Relaxed surfaces of Te3In2Sb2 (R-3m)

Miller indices refer to the conventional cell with roughly a = 4.3 Å, c = 42.0 Å. A slab's termination, or an adsorbate's site, needn't be the most stable one. Unless it was free, the lattice is the bulk crystal's, which may come from another functional.

A (0001) slab (2 In, 2 Sb and 3 Te atoms), relaxed in r2SCAN+rVV10 with the first 3 atoms held:
7
Lattice="4.2582 0 0 -2.1291 3.6877 0 0 0 25.4291" pbc="T T F"
Te 2.129 1.229 10.627
In 0 0 12.542
Te 0 2.458 14.085
Te 0 0 7.15
In 0 2.458 8.615
Sb 2.129 1.229 16.571
Sb 0 0 18.109

A (1 0 -1 10) slab (16 In, 16 Sb and 24 Te atoms), relaxed in r2SCAN+rVV10 with the first 18 atoms held:
56
Lattice="8.5164 0 0 0 18.4316 0 0 0 25.3313" pbc="T T F"
Sb 0 13.885 11.24
Sb 4.258 13.885 11.24
Sb 2.129 11.925 11.344
Sb 6.387 11.925 11.344
Te 0 9.135 12.192
Te 4.258 9.135 12.192
In 2.129 7.165 12.305
In 6.387 7.165 12.305
Te 0 4.919 12.666
Te 4.258 4.919 12.666
In 2.129 2.672 13.027
In 6.387 2.672 13.027
Te 0 0.703 13.14
Te 4.258 0.703 13.14
Sb 2.129 16.344 13.987
Sb 6.387 16.344 13.987
Sb 0 14.385 14.092
Sb 4.258 14.385 14.092
Te 4.258 15.031 6.428
Te 0 17.769 6.805
Te 0 13.669 7.555
In 1.901 15.742 7.683
In 6.615 15.742 7.683
Sb 2.146 11.082 8.65
Sb 6.371 11.082 8.65
Sb 0 9.242 9.217
Te 2.128 6.406 9.253
Te 6.388 6.406 9.253
Sb 4.258 9.156 9.324
In 0 0.107 9.578
In 0 4.516 9.726
In 4.258 4.514 9.72
Te 2.105 2.313 9.791
Te 6.411 2.313 9.791
In 4.258 0.148 10.159
Te 2.113 16.641 10.394
Te 6.403 16.641 10.394
Te 2.145 11.629 14.937
Te 6.371 11.629 14.937
In 0 9.689 15.173
Te 2.153 7.525 15.54
Te 6.363 7.525 15.54
In 0 5.324 15.611
In 4.258 5.322 15.605
In 4.258 9.73 15.753
Sb 0 0.682 16.007
Sb 4.258 0.595 16.114
Te 2.13 3.431 16.078
Te 6.386 3.431 16.078
Sb 2.113 17.187 16.681
Sb 6.404 17.187 16.681
In 2.357 12.527 17.648
In 6.159 12.527 17.648
Te 4.258 14.6 17.776
Te 4.258 10.5 18.526
Te 0 13.239 18.903

A (10-11) slab (16 In, 16 Sb and 24 Te atoms), relaxed in r2SCAN+rVV10:
56
Lattice="8.5164 0 0 2.1291 13.7888 0 0 0 29.6401" pbc="T T F"
Te 0.52 2.781 6.516
Te 4.779 3.209 6.702
In 2.648 2.226 8.116
In 6.898 2.194 8.098
Te 9.729 13.111 8.435
Te 5.757 13.432 8.851
Sb 2.171 8.144 8.968
Sb 6.449 8.103 8.968
Sb 4.296 6.362 9.791
Sb 8.587 6.389 9.863
In 3.507 12.443 10.075
In 8.318 11.774 10.416
Te 6.411 3.157 10.717
Te 2.146 3.257 10.753
Te 6.17 10.097 11.046
Te 2.146 10.114 11.135
In 4.209 1.475 11.708
In 8.516 1.74 12.026
Sb 4.279 7.401 12.475
Sb 8.542 7.486 12.528
Te 4.16 13.367 12.825
Te 8.468 13.38 12.809
Sb 2.129 5.75 13.491
Sb 6.421 5.756 13.487
In 6.393 11.293 13.873
In 2.092 11.404 14.05
Te 4.28 2.941 14.412
Te 8.529 3.051 14.577
Te 4.244 9.703 15.013
Te 8.493 9.814 15.178
In 2.164 1.35 15.54
In 6.38 1.461 15.717
Sb 2.128 7.004 16.099
Sb 6.352 6.998 16.103
Te 2.225 13.176 16.765
Te 6.434 13.163 16.781
Sb 4.231 5.268 17.062
Sb 8.494 5.353 17.115
In 4.257 11.015 17.564
In 8.564 11.279 17.882
Te 2.11 2.64 18.455
Te 6.603 2.657 18.544
Te 2.11 9.497 18.837
Te 6.362 9.597 18.873
In 4.455 0.98 19.174
In 0.749 0.312 19.515
Sb 4.186 6.366 19.728
Sb 8.477 6.392 19.799
Sb 2.086 4.611 20.622
Sb 6.324 4.651 20.622
Te 9.145 13.111 20.739
Te 5.173 13.432 21.155
In 10.125 10.528 21.474
In 5.875 10.56 21.492
Te 7.993 9.545 22.888
Te 3.736 9.973 23.074

A (10-17) slab (8 In, 8 Sb and 12 Te atoms), relaxed in r2SCAN+rVV10 with the first 14 atoms held:
28
Lattice="4.2582 0 0 -2.1291 16.2068 0 0 0 24.2106" pbc="T T F"
Te 0 6.098 10.295
Sb 0 1.255 10.428
In 2.129 8.058 10.518
Te 0 10.333 10.543
In 2.129 12.608 10.568
Sb 2.129 3.204 10.658
Te 0 14.568 10.791
Te 2.129 8.056 13.42
Sb 2.129 3.213 13.553
In 0 10.016 13.643
Te 2.129 12.291 13.668
In 0 14.566 13.693
Sb 0 5.162 13.783
Te 0 0.319 13.916
Te 2.129 4.103 6.8
Te 2.129 8.257 7.315
In 0 5.808 7.44
Te 2.129 12.384 7.525
Sb 0 0.961 7.606
In 0 10.371 7.609
Sb 0 15.216 7.828
Sb 2.129 7.408 16.382
Sb 0 5.457 16.605
In 2.129 12.253 16.602
Te 0 10.24 16.686
In 0 0.609 16.771
Te 0 14.367 16.896
Te 2.129 2.314 17.41
